Relaxed point defects in Hf7ZrO16 (I-4m2)

Each is one defect in a periodic cell, named by the atoms that it adds and removes. Nearby atoms may have rearranged, and its site needn't be the most stable one. Unless it was free, the lattice is the bulk crystal's, which may come from another functional.

One interstitial Au atom (AuHf28O64Zr4, charge +3), loosely relaxed in r2SCAN:
97
Lattice="-7.1596 -7.1596 0 7.1596 -7.1596 0 0 0 10.4115" pbc="T T T"
Zr -3.554 -3.612 0.018
Hf 0.037 -7.271 0.126
O -3.103 -8.927 0.824
O -3.005 -5.413 0.878
O 0.406 -1.668 0.888
O 3.558 -5.447 1.03
O 0.108 -5.289 0.978
O 0.319 -12.616 1.055
O 0.13 -9.171 1.071
O 3.644 -8.901 1.076
O -1.659 -10.971 1.445
O 1.763 -7.221 1.548
O 5.484 -7.137 1.491
O 1.908 -3.598 1.495
O -1.494 -3.338 1.466
O 2.109 -10.81 1.696
O -4.853 -7.141 1.834
O -1.21 -7.21 1.872
Hf -1.579 -9.219 2.439
Hf -1.534 -5.137 2.373
Hf 1.791 -5.415 2.508
Hf 1.827 -8.994 2.593
Hf 5.285 -8.847 2.626
Hf 5.229 -5.449 2.641
Hf 1.623 -1.932 2.552
Hf 1.599 -12.443 2.767
Au -3.357 -7.182 3.169
O -3.55 -9.151 3.291
O -3.419 -5.19 3.409
O -0.043 -1.44 3.494
O -0.177 -12.472 3.646
O 3.477 -5.209 3.612
O 0.063 -9.013 3.686
O 3.563 -9.05 3.689
O 0.055 -5.407 3.667
O -1.832 -10.674 4.118
O 1.851 -7.196 4.102
O 5.176 -7.121 4.113
O -1.672 -3.503 4.058
O 1.661 -3.418 4.115
O 1.762 -10.867 4.294
O -5.426 -6.783 4.444
O -2.023 -7.237 4.596
Zr 0.053 -7.202 5.101
Hf -3.468 -3.565 5.107
Hf 3.544 -3.626 5.133
Zr 7.03 -7.159 5.201
Hf -0.071 -10.705 5.3
Hf 3.512 -7.251 5.307
Hf -0.013 -3.719 5.296
Hf -3.811 -7.072 5.788
O -3.975 -9.035 6.095
O -0.255 -12.528 6.233
O 3.546 -5.399 6.204
O -0.002 -1.833 6.167
O 3.443 -9.071 6.27
O -0.25 -8.836 6.295
O -0.216 -5.529 6.262
O -3.873 -5.138 6.318
O -1.976 -10.672 6.724
O 1.76 -7.202 6.729
O 5.239 -7.242 6.735
O 1.615 -3.761 6.727
O -1.801 -3.605 6.693
O 1.322 -10.687 6.957
O -5.467 -7.137 7.033
O -2.226 -7.131 7.088
Hf 5.303 -5.35 7.691
Hf 1.743 -1.956 7.722
Hf 5.32 -8.994 7.812
Hf 1.796 -5.456 7.841
Hf 1.754 -12.445 7.947
Hf -1.748 -8.95 7.902
Hf 1.743 -8.952 7.854
Hf -1.735 -5.324 7.902
O -3.641 -8.834 8.745
O 3.565 -5.387 8.83
O -3.567 -5.347 8.846
O 0.049 -5.241 8.838
O -0.02 -1.762 8.785
O -0.137 -12.544 8.866
O 3.521 -9.013 8.852
O 0.008 -8.968 8.95
O -1.803 -10.717 9.269
O 5.295 -7.242 9.298
O -1.758 -3.54 9.306
O 1.841 -3.509 9.28
O 1.773 -7.156 9.354
O 1.78 -10.839 9.47
O -1.669 -7.125 9.481
O -5.393 -6.943 9.568
Hf -0.057 -10.893 10.339
Hf -3.554 -7.145 10.275
Hf 7.066 -7.13 10.301
Hf 0.052 -3.501 10.294
Zr -3.564 -10.744 10.363
Hf 3.56 -7.187 10.355

One interstitial Au atom (AuHf28O64Zr4, charge +1), loosely relaxed in r2SCAN:
97
Lattice="-7.1596 -7.1596 0 7.1596 -7.1596 0 0 0 10.4115" pbc="T T T"
Hf 0.017 -7.433 0.139
Zr 3.547 -3.768 0.087
Zr -3.579 -3.656 0.06
Hf -0.007 -14.28 0.198
O -3.994 -8.996 0.668
O -0.221 -5.491 0.695
O -3.341 -5.568 0.919
O 0.037 -1.937 0.976
O 3.706 -8.9 1.078
O 0.12 -12.418 1.179
O 0.15 -9.251 1.213
O 3.616 -5.579 1.151
O 1.659 -3.906 1.377
O -1.746 -3.593 1.415
O -1.855 -10.825 1.499
O 1.742 -7.285 1.501
O -1.54 -7.429 1.646
O 2.27 -10.797 1.828
O 5.669 -7.158 1.79
O -5.719 -7.213 1.866
Hf -1.704 -5.365 2.344
Hf 1.614 -2.149 2.396
Hf -1.711 -1.875 2.517
Hf 1.86 -5.549 2.641
Hf -1.539 -9.198 2.744
Hf 1.938 -9.005 2.67
Au -3.67 -7.465 2.651
Hf 5.377 -5.414 2.726
Hf 1.712 -12.486 2.781
O -3.626 -9.634 3.195
O -0.034 -5.826 3.343
O 3.743 -8.962 3.663
O -3.365 -5.303 3.667
O 3.575 -5.339 3.711
O 0.062 -1.705 3.678
O -0.029 -12.385 3.752
O 0.182 -9.065 3.774
O 1.585 -3.777 4.004
O -1.603 -3.581 3.958
O 1.892 -7.206 4.125
O -1.731 -10.736 4.246
O -1.917 -7.649 4.333
O 5.357 -6.99 4.339
O 1.872 -10.804 4.362
O -5.33 -6.737 4.406
Zr -0.032 -7.107 5.106
Hf -3.372 -3.508 5.061
Hf 3.512 -3.548 5.068
Zr 0.038 -14.199 5.248
Hf -0.007 -3.386 5.232
Hf 3.588 -7.12 5.309
Hf 0.065 -10.68 5.352
Hf -3.58 -6.959 5.443
O -4.025 -8.901 5.847
O -0.408 -5.286 5.9
O 3.254 -8.957 6.179
O 3.554 -5.281 6.297
O -3.609 -5.107 6.301
O 0.025 -1.642 6.284
O -0.21 -12.485 6.354
O -0.067 -8.829 6.353
O 1.656 -3.626 6.632
O -1.819 -3.323 6.626
O -1.953 -10.557 6.743
O 1.67 -6.988 6.693
O -1.975 -7.08 6.846
O -5.364 -7.024 6.913
O 5.115 -7.152 6.964
O 1.412 -10.708 7.062
Hf -1.827 -5.154 7.643
Hf 1.77 -1.809 7.65
Hf -1.866 -12.355 7.702
Hf 1.745 -8.8 7.697
Hf 1.889 -5.3 7.835
Hf -1.658 -8.843 7.869
Hf 1.693 -12.482 8.024
Hf 5.38 -8.873 7.997
O -3.594 -8.64 8.484
O 0.003 -5.075 8.5
O -3.541 -5.454 8.784
O 0.067 -1.887 8.805
O 3.426 -8.97 8.858
O 3.645 -5.484 8.942
O -0.238 -12.564 8.968
O 0.094 -9.069 8.995
O 1.921 -3.587 9.215
O -1.85 -3.549 9.245
O -1.923 -10.615 9.298
O 1.684 -7.069 9.296
O -1.638 -7.287 9.387
O -5.459 -6.985 9.526
O 5.364 -7.475 9.632
O 1.744 -11.065 9.663
Hf -3.544 -7.226 10.093
Hf 0.019 -3.68 10.174
Hf -0.157 -10.839 10.349
Hf 3.472 -7.25 10.333

One interstitial Au atom (AuHf28O64Zr4, charge -1), loosely relaxed in r2SCAN:
97
Lattice="-7.1596 -7.1596 0 7.1596 -7.1596 0 0 0 10.4115" pbc="T T T"
Hf 0.177 -10.683 0.086
Hf 0.131 -3.775 0.126
Hf 3.779 -7.261 0.206
O -2.014 -5.296 0.17
Au -4.598 -5.264 0.685
O 0.182 -1.817 0.712
O 0.089 -8.802 0.927
O 3.705 -5.321 0.865
O -3.778 -8.838 1.045
O -0.317 -12.464 1.05
O 3.594 -9.095 1.199
O 0.19 -5.56 1.181
O -1.916 -10.547 1.512
O 1.977 -7.174 1.5
O -1.607 -3.447 1.515
O 1.761 -3.676 1.634
O 5.278 -7.258 1.738
O -2.002 -7.232 1.661
O -5.872 -7.073 1.716
O 1.258 -10.731 1.951
Hf -1.931 -5.335 2.36
Hf 5.2 -5.25 2.39
Hf 1.546 -1.765 2.394
Hf 1.542 -8.865 2.567
Hf -2.143 -8.935 2.733
Hf 1.635 -5.428 2.727
Hf 5.086 -8.999 2.798
Hf 1.454 -12.547 2.971
O 3.538 -5.807 3.447
O -3.713 -5.634 3.425
O -0.107 -2.198 3.425
O -0.215 -9.086 3.583
O -0.311 -5.436 3.644
O -3.964 -9.005 3.693
O -0.444 -12.604 3.829
O 3.218 -9.065 3.78
O -2.145 -10.751 4.08
O 1.528 -7.183 4.094
O -2.095 -3.644 4.071
O -5.68 -7.151 4.207
O -2.008 -7.436 4.287
O 1.681 -3.98 4.292
O 5.241 -7.634 4.4
O 1.562 -11.046 4.486
Hf -0.249 -3.667 5.023
Hf -0.376 -10.752 5.135
Hf -3.856 -7.19 5.11
Hf 3.355 -7.198 5.108
Zr -0.233 -7.175 5.238
Hf 3.401 -10.697 5.338
Hf 3.36 -3.476 5.344
Zr 6.943 -7.05 5.395
O -3.835 -5.441 6.035
O 3.367 -5.41 6.034
O -0.164 -1.892 6.048
O -0.196 -9.023 6.145
O 3.709 -8.9 6.347
O -3.619 -8.846 6.304
O 0.085 -5.343 6.288
O 0.034 -12.37 6.408
O -1.862 -3.738 6.618
O -1.926 -10.771 6.709
O 1.796 -7.273 6.716
O -5.49 -7.202 6.73
O -1.71 -7.064 6.836
O 5.434 -7.009 6.945
O 1.86 -3.496 6.886
O 2.051 -10.665 7.033
Hf 1.964 -5.415 7.632
Hf -1.59 -1.853 7.581
Hf -5.221 -5.436 7.705
Hf -1.562 -8.927 7.776
Hf -5.229 -8.89 7.936
Hf -1.493 -5.344 7.912
Hf -1.57 -12.422 8.01
Hf 2.151 -8.918 7.984
O -3.407 -5.165 8.581
O 3.641 -4.928 8.624
O 0.046 -1.198 8.569
O 0.259 -8.83 8.689
O -3.371 -8.894 8.86
O 0.301 -5.389 8.932
O 0.306 -12.358 8.96
O 4 -8.817 8.968
O -1.288 -3.377 9.05
O -1.558 -10.606 9.343
O -1.471 -7.296 9.257
O -5.105 -7.131 9.338
O 2.151 -7.095 9.304
O 1.773 -3.234 9.464
O 5.423 -6.674 9.583
O 2.03 -10.27 9.67
Zr -3.064 -3.444 10.213
Zr -3.491 -10.66 10.309
Hf -3.171 -7.23 10.285
Hf -7.017 -7.102 10.327
Hf 0.356 -7.148 10.263

One interstitial Au atom (AuHf28O64Zr4, charge -3), loosely relaxed in r2SCAN:
97
Lattice="-7.1596 -7.1596 0 7.1596 -7.1596 0 0 0 10.4115" pbc="T T T"
Hf 0.026 -10.884 0.141
Hf 3.651 -7.291 0.113
Hf -3.428 -7.401 0.177
Hf 0.072 -3.757 0.183
O -0.707 -8.899 0.407
O 3.033 -5.37 0.628
O -4.053 -5.488 0.653
O -0.504 -1.733 0.685
O 3.676 -9.067 1.145
O 0.163 -12.742 1.197
O -3.488 -9.249 1.219
O 0.021 -5.613 1.163
O -1.807 -11.127 1.286
O -5.411 -7.707 1.335
O 1.757 -7.419 1.354
O -1.698 -3.82 1.492
O -2.02 -7.245 1.717
O 1.411 -3.642 1.787
O 4.821 -7.024 1.866
O 0.511 -10.195 2.01
Hf -1.519 -9.213 2.332
Hf 1.922 -5.566 2.414
Hf -1.681 -1.767 2.403
Au 3.102 -11.194 2.626
Hf -5.531 -6.109 2.605
Hf -1.446 -12.605 2.794
Hf 1.892 -8.92 2.794
Hf -1.547 -5.604 2.818
Hf 2.083 -2.086 2.816
O 3.621 -4.82 3.235
O -0.039 -8.167 3.276
O -3.576 -6.198 3.337
O -0.038 -2.123 3.517
O 0.311 -5.303 3.746
O -3.211 -8.974 3.757
O 0.462 -12.343 3.99
O -1.425 -10.725 3.966
O 4.07 -8.779 3.974
O 2.143 -7.084 3.969
O -5.36 -7.575 4.073
O -1.806 -3.977 4.188
O 1.921 -3.256 4.507
O -1.658 -6.708 4.601
O 5.281 -6.394 4.587
O 1.696 -9.811 4.713
Hf -3.278 -10.816 4.998
Zr -0.004 -0.061 5.023
Zr 0.256 -7.2 5.085
Hf 3.682 -10.617 5.207
Hf -3.522 -7.237 5.188
Hf 0.018 -3.622 5.203
Hf 0.111 -10.872 5.425
Hf 3.653 -7.266 5.424
O -4.156 -5.265 5.809
O -0.54 -8.907 5.907
O 3.091 -5.302 5.92
O -0.625 -1.773 5.943
O -3.56 -9.203 6.356
O -0.007 -5.529 6.379
O 0.018 -12.757 6.487
O 3.563 -9.097 6.537
O -1.756 -10.978 6.58
O -5.302 -7.373 6.611
O 1.824 -7.333 6.643
O -1.848 -3.754 6.692
O 1.248 -3.479 7.047
O -2.345 -7.081 7.059
O 4.929 -7.109 7.119
O 1.335 -10.69 7.169
Hf -1.751 -9.071 7.584
Hf -5.281 -5.57 7.637
Hf 1.828 -5.435 7.609
Hf -1.715 -1.941 7.72
Hf -5.14 -8.976 7.911
Hf -1.61 -5.398 7.913
Hf -1.544 -12.565 7.965
Hf 1.965 -8.95 8.02
O -0.015 -8.37 8.416
O 3.585 -4.88 8.467
O -3.599 -4.805 8.475
O 0.025 -1.243 8.493
O 0.308 -12.514 9.026
O -3.308 -8.929 8.986
O 3.827 -8.893 9.026
O 0.238 -5.317 8.986
O -1.504 -10.729 9.124
O -5.063 -7.145 9.194
O 2.013 -7.118 9.205
O -1.525 -3.528 9.248
O -1.829 -6.596 9.62
O 1.76 -3.061 9.65
O 5.41 -6.636 9.703
O 1.778 -10.183 9.806
Zr -3.385 -10.82 10.233
Hf -6.91 -7.221 10.214
Hf 0.126 -7.181 10.219
Zr -3.387 -3.662 10.294

One interstitial Au atom (AuHf28O64Zr4, atomic moments summing to 0.8 μB), loosely relaxed in r2SCAN:
97
Lattice="-7.1596 -7.1596 0 7.1596 -7.1596 0 0 0 10.4115" pbc="T T T"
Hf 0.044 -10.897 0
Hf 3.608 -7.298 0.024
Hf 0.144 -7.375 0.106
Zr -3.448 -3.67 0.057
Zr 3.73 -3.734 0.052
Hf 0.025 -0.079 0.183
O -3.035 -8.967 0.617
O 0.308 -5.41 0.726
O -3.108 -5.532 0.802
O -0.017 -12.526 1.144
O 0.141 -9.201 1.087
O 3.619 -9.025 1.088
O 3.568 -5.522 1.075
O -0.07 -2.018 1.06
O 1.878 -3.617 1.394
O 1.801 -7.327 1.534
O -1.833 -10.891 1.587
O -1.318 -7.243 1.571
O 2.008 -10.903 1.75
O 5.343 -7.247 1.718
O -1.856 -3.687 1.686
O -6.259 -7.267 2.112
Au -4.112 -7.305 2.064
Hf 1.66 -5.472 2.445
Hf -1.88 -9.036 2.517
Hf -1.954 -5.497 2.587
Hf 1.385 -2.09 2.648
Hf -1.923 -1.94 2.636
Hf 1.732 -9.086 2.654
Hf 5.222 -5.476 2.667
Hf 1.511 -12.488 2.901
O -3.81 -9.436 3.268
O -0.112 -5.668 3.371
O -0.087 -9.023 3.638
O 3.404 -5.348 3.623
O 3.516 -9.002 3.692
O -3.673 -5.294 3.711
O -0.247 -12.381 3.816
O -0.222 -1.791 3.842
O 1.445 -3.727 4.034
O -2.036 -7.354 4.099
O 1.717 -7.228 4.099
O -1.953 -10.641 4.197
O -1.868 -3.628 4.22
O 1.671 -10.739 4.324
O 5.23 -7.022 4.321
O -5.5 -6.903 4.458
Zr -0.169 -7.142 5.033
Hf 3.322 -3.561 5.002
Hf -0.22 -10.636 5.196
Hf 3.401 -7.048 5.186
Hf 3.516 -10.638 5.284
Hf -3.678 -6.991 5.323
Hf -0.179 -3.434 5.313
Zr 7.002 -7.049 5.369
O -3.987 -8.93 5.881
O -0.367 -5.352 5.954
O 3.525 -8.778 6.238
O 0.085 -8.875 6.286
O -3.495 -5.253 6.268
O 3.658 -5.281 6.255
O 0.02 -12.352 6.361
O 0.045 -1.706 6.371
O 1.707 -3.656 6.622
O -1.775 -10.562 6.74
O -1.878 -7.217 6.671
O 1.759 -6.962 6.694
O -1.816 -3.417 6.814
O 1.969 -10.646 6.965
O -5.309 -7.054 7.005
O 5.491 -7.077 6.992
Hf -5.282 -8.987 7.654
Hf 1.906 -8.754 7.712
Hf -1.684 -5.335 7.653
Hf -1.694 -12.338 7.755
Hf -1.497 -8.87 7.83
Hf 2.03 -5.302 7.839
Hf 1.805 -12.422 7.938
Hf -1.674 -1.717 7.998
O -3.43 -8.656 8.459
O 0.146 -4.995 8.499
O -3.447 -5.451 8.727
O -0.042 -12.611 8.929
O 0.241 -9.016 8.921
O 3.556 -8.967 8.878
O 3.784 -5.405 8.911
O 0.181 -1.791 8.885
O -1.411 -7.066 9.179
O 2.073 -3.483 9.205
O -1.683 -10.668 9.292
O 1.864 -7.043 9.299
O -1.692 -3.5 9.411
O 1.861 -11.057 9.581
O 5.419 -7.434 9.598
O -5.307 -7.087 9.725
Hf -3.328 -7.184 9.974
Hf 0.219 -3.63 10.181

One interstitial Au atom (AuHf28O64Zr4, charge +2, atomic moments summing to 0.9 μB), loosely relaxed in r2SCAN:
97
Lattice="-7.1596 -7.1596 0 7.1596 -7.1596 0 0 0 10.4115" pbc="T T T"
Hf -0.175 -10.701 0.006
Hf -0.105 -14.101 0.14
Zr 3.507 -10.722 0.104
Hf -0.026 -7.17 0.104
O -4.144 -8.93 0.692
O -3.124 -5.548 0.789
O 0.033 -1.701 0.845
O 3.487 -5.37 0.971
O -0.058 -5.293 0.964
O 3.599 -8.815 1.09
O -0.021 -12.332 1.25
O 0.153 -9.079 1.208
O -1.732 -3.383 1.435
O 1.732 -7.115 1.51
O 5.385 -6.995 1.545
O 1.623 -3.63 1.489
O -1.912 -10.621 1.593
O -5.476 -6.939 1.63
O 2.178 -10.736 1.825
O -1.208 -7.154 1.998
Au -3.337 -7.118 2.171
Hf 1.701 -1.865 2.415
Hf 1.841 -5.345 2.533
Hf -1.53 -5.06 2.514
Hf 1.93 -8.847 2.564
Hf 5.398 -8.786 2.556
Hf -1.783 -12.424 2.655
Hf -1.466 -9.056 2.849
Hf 1.709 -12.372 2.891
O -3.564 -8.876 3.314
O 0.04 -1.304 3.387
O 3.562 -5.061 3.513
O -3.348 -5.036 3.472
O 3.67 -8.998 3.704
O 0.106 -5.385 3.719
O -0.087 -12.391 3.809
O 0.295 -9.064 3.831
O -1.485 -3.408 3.997
O 1.968 -7.124 4.08
O 5.291 -7.039 4.133
O 1.746 -3.388 4.057
O -1.749 -10.58 4.273
O -5.211 -6.824 4.267
O 1.87 -10.948 4.506
O -1.729 -7.465 4.46
Hf -3.322 -3.586 5.047
Zr -7.09 -7.146 5.134
Zr 0.164 -7.197 5.163
Hf 3.544 -3.663 5.153
Hf 3.648 -7.311 5.29
Hf 0.118 -3.714 5.265
Hf 0.05 -10.745 5.431
Hf -3.524 -7.176 5.42
O 0.295 -1.817 5.96
O -3.795 -9.039 6.061
O 3.796 -5.439 6.084
O -3.38 -5.268 6.126
O 3.477 -9.088 6.326
O -0.094 -5.481 6.32
O -0.076 -12.6 6.386
O -0.048 -8.861 6.401
O -1.672 -3.495 6.613
O 1.87 -7.142 6.711
O 1.809 -3.795 6.679
O -1.792 -10.736 6.832
O 5.354 -7.336 6.765
O -5.309 -7.102 6.791
O 1.485 -10.758 7.075
O -2.075 -7.211 7.065
Hf 1.7 -1.844 7.575
Hf 5.276 -5.441 7.666
Hf -1.901 -5.277 7.693
Hf 1.73 -8.895 7.79
Hf -1.725 -8.993 7.939
Hf 5.205 -9.03 7.908
Hf 1.612 -5.45 7.919
Hf 1.525 -12.566 7.957
O -3.713 -8.925 8.625
O -0.064 -2.172 8.559
O -3.687 -5.599 8.665
O 3.563 -5.528 8.75
O 3.412 -9.077 8.943
O -0.189 -5.576 8.863
O -0.276 -12.527 9.011
O 0.08 -9.09 8.978
O -5.69 -7.215 9.276
O 1.726 -7.166 9.343
O 1.706 -3.802 9.289
O -1.936 -3.686 9.258
O -1.923 -10.627 9.399
O 5.354 -7.422 9.408
O 1.712 -11.134 9.687
O -1.81 -7.616 9.704
Hf -3.763 -7.247 9.948
Hf 3.54 -7.118 10.339
Hf -0.091 -3.507 10.265
Zr 3.443 -3.577 10.356

One interstitial Au atom (AuHf28O64Zr4, charge +4, atomic moments summing to 0.9 μB), loosely relaxed in r2SCAN:
97
Lattice="-7.1596 -7.1596 0 7.1596 -7.1596 0 0 0 10.4115" pbc="T T T"
Hf 0.109 -7.2 0
O 0.502 -1.645 0.837
O -3.275 -8.964 0.904
O -3.047 -5.338 0.877
O 0.297 -12.61 1.036
O -0.023 -9.041 1.033
O 0.026 -5.328 1.014
O 3.633 -8.905 1.088
O 3.557 -5.46 1.06
O -1.66 -10.99 1.459
O 1.695 -7.209 1.548
O 5.481 -7.146 1.464
O 1.843 -3.648 1.486
O -1.447 -3.272 1.457
O 1.903 -10.732 1.591
O -4.855 -7.081 1.831
O -1.502 -7.173 2.018
Hf -1.662 -9.253 2.447
Hf -1.558 -5.04 2.39
Hf 1.763 -5.431 2.538
Hf 1.68 -1.938 2.517
Hf 1.755 -8.962 2.603
Hf 5.276 -8.825 2.646
Hf 1.566 -12.379 2.704
Hf 5.209 -5.462 2.662
Au -3.392 -7.059 3.2
O -3.484 -5.055 3.347
O -3.547 -9.033 3.403
O 0.008 -1.413 3.442
O -0.164 -12.541 3.649
O -0.029 -9.002 3.66
O 3.522 -9.033 3.677
O 0.029 -5.384 3.688
O 3.453 -5.316 3.658
O -1.889 -10.746 4.095
O 1.787 -7.233 4.114
O 5.198 -7.163 4.111
O -1.675 -3.468 4.056
O 1.701 -3.432 4.101
O 1.717 -10.819 4.242
O -5.287 -6.822 4.411
O -2.072 -7.032 4.65
Zr 0.008 -7.217 5.145
Hf -3.506 -3.576 5.09
Zr 7.064 -7.196 5.18
Hf 3.517 -3.689 5.196
Hf -0.103 -10.728 5.293
Hf 3.49 -7.293 5.267
Hf 0.001 -3.759 5.287
Hf -3.77 -7.099 5.892
O 0.041 -1.872 6.139
O -0.194 -12.571 6.224
O -3.872 -9.073 6.172
O -0.371 -8.879 6.221
O 3.544 -5.479 6.229
O 3.484 -9.092 6.27
O -0.133 -5.532 6.313
O -3.919 -5.14 6.283
O -1.959 -10.768 6.749
O 1.752 -7.267 6.725
O 5.305 -7.291 6.687
O 1.684 -3.785 6.701
O -1.768 -3.655 6.688
O 1.315 -10.664 6.905
O -5.475 -7.164 7.039
O -2.163 -7.13 7.127
Hf 5.342 -5.459 7.687
Hf 1.77 -1.987 7.732
Hf 1.841 -5.5 7.817
Hf -1.781 -1.884 7.767
Hf 1.745 -12.432 7.92
Hf -1.757 -9.015 7.888
Hf 1.818 -8.994 7.877
Hf -1.68 -5.344 7.961
O 3.618 -9.045 8.848
O -3.647 -8.801 8.774
O 3.608 -5.375 8.837
O -3.558 -5.315 8.811
O 0.005 -1.783 8.776
O -0.132 -12.482 8.868
O 0.033 -8.893 8.872
O 0.12 -5.388 8.898
O -1.78 -10.614 9.338
O 1.874 -7.208 9.35
O 5.339 -7.208 9.252
O -1.689 -3.596 9.308
O 1.854 -3.544 9.259
O 1.795 -10.772 9.403
O -1.696 -7.1 9.563
O -5.382 -6.868 9.558
Hf -3.566 -7.139 10.306
Hf 7.097 -7.109 10.286
Hf 0.104 -3.489 10.328
Hf -0.01 -10.836 10.375
Hf 3.649 -7.192 10.374
Zr -3.532 -3.585 10.378
Zr 3.609 -3.613 10.356

One interstitial Au atom (AuHf28O64Zr4, charge -2, atomic moments summing to 0.7 μB), loosely relaxed in r2SCAN:
97
Lattice="-7.1596 -7.1596 0 7.1596 -7.1596 0 0 0 10.4115" pbc="T T T"
Hf 0.152 -10.624 0.022
Hf 0.166 -7.163 0.043
Hf 0.213 -14.012 0.141
Zr -3.48 -10.736 0.103
Au -4.84 -5.149 0.34
O -2.613 -5.145 0.467
O 0.386 -1.704 0.643
O -0.586 -12.273 1.049
O -0.452 -8.917 0.966
O -3.786 -8.778 0.99
O 0.018 -5.31 0.957
O 3.474 -5.512 1.092
O 3.449 -8.755 1.309
O 1.767 -3.608 1.46
O -1.507 -3.263 1.503
O 5.442 -7.2 1.568
O -1.999 -7.089 1.565
O 1.361 -7.218 1.81
O -2.372 -10.67 1.876
O 1.246 -10.581 1.901
O -5.872 -7.035 1.913
Hf -1.806 -5.192 2.365
Hf 1.652 -1.782 2.408
Hf 1.652 -5.327 2.507
Hf -1.975 -8.819 2.577
Hf 5.185 -5.37 2.617
Hf 5.196 -8.854 2.746
Hf 1.697 -8.904 2.832
Hf 1.574 -12.414 2.857
O -3.631 -4.966 3.223
O -0.063 -1.564 3.447
O -0.102 -5.477 3.6
O -0.235 -8.992 3.677
O -3.817 -8.945 3.665
O 3.332 -5.434 3.693
O -0.261 -12.492 3.75
O 3.471 -9.068 3.798
O 1.559 -3.596 4.018
O -2.024 -7.19 4.108
O -1.786 -3.557 4.059
O 5.171 -7.165 4.165
O -5.387 -6.888 4.268
O -2.008 -10.806 4.358
O 1.636 -10.78 4.426
O 1.687 -7.372 4.407
Zr -0.244 -7.305 5.139
Zr 7.077 -7.23 5.119
Hf 3.293 -3.693 5.103
Hf -3.7 -7.431 5.245
Hf -0.118 -3.822 5.17
Hf -3.613 -3.668 5.185
Hf -0.234 -10.802 5.274
Hf 3.47 -7.193 5.354
O -3.812 -5.541 5.923
O -0.307 -1.952 5.935
O -0.078 -5.559 6.225
O 0.11 -12.596 6.273
O -3.604 -9.198 6.294
O 0.081 -9.005 6.283
O 3.667 -9.025 6.268
O 3.619 -5.339 6.289
O -1.889 -3.835 6.598
O -5.464 -7.464 6.666
O -1.872 -7.308 6.703
O 1.671 -3.708 6.675
O 5.435 -7.18 6.78
O -1.541 -10.809 6.953
O 2.039 -7.182 6.987
O 2.092 -10.833 7.075
Hf -5.292 -5.634 7.615
Hf -1.666 -1.995 7.563
Hf -1.583 -5.505 7.805
Hf -1.561 -12.626 7.873
Hf -5.183 -9.083 7.869
Hf -1.592 -9.025 7.875
Hf 1.991 -9.021 7.919
Hf 2.022 -5.406 7.903
O -3.482 -5.774 8.48
O 0.091 -2.12 8.506
O 0.23 -12.294 8.824
O 0.153 -8.918 8.841
O 3.867 -8.721 8.813
O 0.184 -5.404 8.807
O -3.407 -8.889 8.856
O 3.8 -5.397 8.906
O -1.67 -3.656 9.044
O -5.382 -7.353 9.213
O -1.541 -7.188 9.273
O 1.974 -3.616 9.297
O 5.707 -6.993 9.375
O -1.708 -10.615 9.518
O 1.977 -7.099 9.589
O 2.021 -10.086 9.707
Hf -3.329 -7.16 10.182
Hf 0.097 -3.489 10.234
Zr 4.02 -10.284 10.39
Hf 3.931 -7.165 10.356

One interstitial He atom (HeHf28O64Zr4), relaxed in r2SCAN with the lattice free:
97
Lattice="7.3406 7.3394 0.0011 7.222 -7.2204 -0.8545 0.8007 21.2152 -9.2907" pbc="T T T"
Hf 8.094 17.899 -9.713
Hf 11.763 21.561 -9.714
O 8.574 15.899 -9.594
O 12.237 19.57 -9.58
Hf 4.488 21.499 -9.29
Hf 8.151 25.176 -9.279
O 4.955 19.508 -9.147
O 8.617 23.179 -9.141
O 7.772 12.459 -9.033
O 11.442 16.109 -9.043
O 9.915 13.87 -8.855
O 13.59 17.549 -8.842
O 4.164 16.057 -8.608
O 7.832 19.735 -8.604
O 6.314 17.487 -8.416
O 9.969 21.156 -8.421
O 5.492 14.04 -7.877
O 9.206 17.725 -7.896
Hf 9.662 15.711 -7.776
Hf 5.984 12.053 -7.743
Hf 9.41 12.297 -7.494
Hf 13.094 15.96 -7.502
O 1.917 17.668 -7.454
O 5.589 21.328 -7.455
O 7.754 8.173 -7.36
O 11.411 11.837 -7.36
Hf 2.379 15.665 -7.318
Hf 6.047 19.33 -7.313
Hf 5.797 15.898 -7.078
Hf 9.471 19.579 -7.063
O 7.766 15.379 -6.998
O 4.125 11.763 -6.937
O 7.569 12.544 -6.396
O 11.301 16.221 -6.422
O 6.156 10.426 -6.202
O 9.821 14.114 -6.212
O 3.948 16.181 -5.962
O 7.622 19.829 -5.965
He 9.268 16.597 -5.927
O 2.551 14.031 -5.788
O 6.209 17.694 -5.773
O 5.925 7.527 -5.663
O 9.587 11.217 -5.657
Zr 7.921 7.073 -5.523
Hf 11.583 10.741 -5.53
Hf 11.333 7.321 -5.278
O 5.953 14.809 -5.254
Hf 7.651 3.665 -5.248
O 2.306 11.204 -5.195
Hf 4.312 10.692 -5.102
Zr 7.949 14.346 -5.098
Hf 4.067 7.258 -4.864
Hf 7.731 10.926 -4.853
O 8.205 8.938 -4.717
O 11.865 12.603 -4.722
O 4.596 12.544 -4.295
O 7.4 5.487 -4.157
O 11.078 9.161 -4.177
O 8.142 16.201 -4.212
O 5.863 3.254 -3.98
O 9.555 6.911 -3.981
O 3.772 9.104 -3.775
O 7.461 12.759 -3.744
O 2.263 6.859 -3.563
O 5.927 10.516 -3.564
O 12.445 7.148 -3.453
O 8.764 3.476 -3.436
Hf 9.209 1.47 -3.308
Hf 12.893 5.146 -3.313
O 5.145 7.092 -3.024
O 8.82 10.754 -3.014
Hf 5.604 5.092 -2.88
Hf 9.282 8.758 -2.882
Hf 5.37 1.66 -2.635
Hf 9.037 5.331 -2.629
O 7.367 1.209 -2.47
O 11.037 4.879 -2.509
Hf 1.752 5.274 -2.211
Hf 5.423 8.94 -2.213
O 3.75 4.818 -2.084
O 7.422 8.471 -2.081
O 7.128 -1.682 -1.959
O 10.804 1.968 -1.973
O 9.378 -0.162 -1.77
O 13.062 3.512 -1.781
O 3.527 1.908 -1.545
O 7.186 5.598 -1.527
O 5.777 3.457 -1.349
O 9.44 7.121 -1.343
O 9.143 -3.035 -1.24
O 12.821 0.635 -1.227
O 5.539 0.568 -0.802
O 9.203 4.243 -0.805
Hf 7.538 0.107 -0.661
Zr 11.21 3.775 -0.666
Zr 3.924 3.716 -0.24
Hf 7.594 7.382 -0.245
